Relaxed crystal structures

YMnFeO4 (P21/c), relaxed in r2SCAN:
{"group": "P2_1/a", "cell": {"a": 5.958, "b": 6.942, "c": 8.762, "beta": 103.27}, "sites": [["Y", "4e", 0.7595, 0.1187, 0.0418], ["Fe", "4e", 0.9686, 0.1385, 0.6662], ["Mn", "4e", 0.9626, 0.6227, 0.6406], ["O", "4e", 0.0253, 0.1525, 0.8868], ["O", "4e", 0.0647, 0.6031, 0.8714], ["O", "4e", 0.8828, 0.0996, 0.3412], ["O", "4e", 0.8707, 0.6438, 0.4029]]}

YMnFeO4 (C2/m), relaxed in r2SCAN:
{"group": "I2/m", "cell": {"a": 6.044, "b": 3.465, "c": 17.283, "beta": 102.98}, "sites": [["Y", "4i", 0.0169, 0, 0.7675], ["Fe", "4i", 0.2253, 0, 0.08], ["Mn", "4i", 0.2132, 0, 0.5695], ["O", "4i", 0.3201, 0, 0.1926], ["O", "4i", 0.2612, 0, 0.6855], ["O", "4i", 0.0875, 0, 0.9235], ["O", "4i", 0.1548, 0, 0.4499]]}

YMnFeO4 (P21/c), relaxed in HSE06:
{"group": "P2_1/a", "cell": {"a": 5.955, "b": 6.967, "c": 8.855, "beta": 103.26}, "sites": [["Y", "4e", 0.7579, 0.1188, 0.0398], ["Fe", "4e", 0.9699, 0.138, 0.6691], ["Mn", "4e", 0.9622, 0.6221, 0.6427], ["O", "4e", 0.0256, 0.151, 0.886], ["O", "4e", 0.065, 0.6054, 0.8757], ["O", "4e", 0.8861, 0.097, 0.3399], ["O", "4e", 0.8667, 0.6481, 0.3996]]}

Y2Co3GaO8 (P-1), relaxed in r2SCAN:
{"group": "P-1", "cell": {"a": 6.001, "b": 6.895, "c": 8.478, "alpha": 90.81, "beta": 103.27, "gamma": 89.82}, "sites": [["Y", "2i", 0.7479, 0.1255, -0.001], ["Y", "2i", 0.2441, 0.3759, -0.0148], ["Ga", "2i", 0.9595, 0.1211, 0.6356], ["Co", "2i", 0.4741, 0.3708, 0.6412], ["Co", "2i", 0.9625, 0.6161, 0.6368], ["Co", "2i", 0.4704, 0.8644, 0.6401], ["O", "2i", 0.037, 0.1173, 0.865], ["O", "2i", 0.5494, 0.3778, 0.8727], ["O", "2i", 0.0339, 0.6293, 0.8729], ["O", "2i", 0.5445, 0.868, 0.8749], ["O", "2i", 0.8875, 0.1232, 0.3923], ["O", "2i", 0.3693, 0.3805, 0.3972], ["O", "2i", 0.8833, 0.6343, 0.3768], ["O", "2i", 0.367, 0.8811, 0.387]]}

Y3Mn4Fe4ScO16 (P1), relaxed in r2SCAN:
{"group": "P1", "cell": {"a": 5.894, "b": 6.855, "c": 8.785, "alpha": 90.08, "beta": 103.02, "gamma": 90.06}, "sites": [["Sc", "1a", 0.748, 0.1241, 0.0109], ["Y", "1a", 0.2412, 0.8855, 0.9594], ["Y", "1a", 0.259, 0.3745, 0.0442], ["Y", "1a", 0.7405, 0.6209, 0.9649], ["Fe", "1a", 0.967, 0.1329, 0.6556], ["Fe", "1a", 0.026, 0.8682, 0.3328], ["Fe", "1a", 0.4688, 0.3634, 0.6662], ["Fe", "1a", 0.5306, 0.6363, 0.3339], ["Mn", "1a", 0.966, 0.6206, 0.6454], ["Mn", "1a", 0.0319, 0.3745, 0.3594], ["Mn", "1a", 0.4631, 0.8784, 0.6394], ["Mn", "1a", 0.5418, 0.1198, 0.3562], ["O", "1a", 0.017, 0.1535, 0.881], ["O", "1a", 0.96, 0.8774, 0.1125], ["O", "1a", 0.5281, 0.3457, 0.8863], ["O", "1a", 0.4706, 0.6518, 0.114], ["O", "1a", 0.0645, 0.6034, 0.8802], ["O", "1a", 0.9231, 0.3732, 0.1272], ["O", "1a", 0.5699, 0.9022, 0.8705], ["O", "1a", 0.4698, 0.1035, 0.124], ["O", "1a", 0.8993, 0.0999, 0.3889], ["O", "1a", 0.1256, 0.8925, 0.6687], ["O", "1a", 0.3776, 0.395, 0.3372], ["O", "1a", 0.6191, 0.6031, 0.6589], ["O", "1a", 0.8715, 0.6434, 0.4026], ["O", "1a", 0.1319, 0.3649, 0.6018], ["O", "1a", 0.3676, 0.8562, 0.4009], ["O", "1a", 0.6207, 0.1417, 0.5977]]}

YCoWO6 (Pna21), relaxed in r2SCAN:
{"group": "Pna2_1", "cell": {"a": 10.691, "b": 5.128, "c": 7.222}, "sites": [["Y", "4a", 0.4552, 0.0472, 0.25], ["W", "4a", 0.3519, 0.5596, 0.506], ["Co", "4a", 0.3692, 0.5526, 1.0006], ["O", "4a", 0.2882, 0.8815, 0.4415], ["O", "4a", 0.2853, 0.8679, 0.0625], ["O", "4a", 0.5246, 0.7402, 0.4622], ["O", "4a", 0.5227, 0.7295, 0.0421], ["O", "4a", 0.6209, 0.3333, 0.2538], ["O", "4a", 0.3572, 0.4474, 0.2543]]}

YMnFeO4 (Pnma), relaxed in r2SCAN:
{"group": "Pnma", "cell": {"a": 11.158, "b": 6.289, "c": 5.165}, "sites": [["Mn", "4a", 0, 0, 0], ["Y", "4c", 0.273, 0.25, 0.9949], ["Fe", "4c", 0.0834, 0.25, 0.4376], ["O", "4c", 0.0833, 0.25, 0.7952], ["O", "4c", 0.4361, 0.25, 0.2446], ["O", "8d", 0.1617, 0.0238, 0.2595]]}

YMnFeO4 (P4122), relaxed in r2SCAN:
{"group": "P4_122", "cell": {"a": 6.265, "c": 8.811}, "sites": [["Y", "4a", 0, 0.2771, 0], ["Mn", "4b", 0.5, 0.2749, 0], ["Fe", "4c", 0.2445, 0.2445, 0.375], ["O", "8d", 0.9832, 0.7423, 0.2445], ["O", "8d", 0.4859, 0.2637, 0.2412]]}
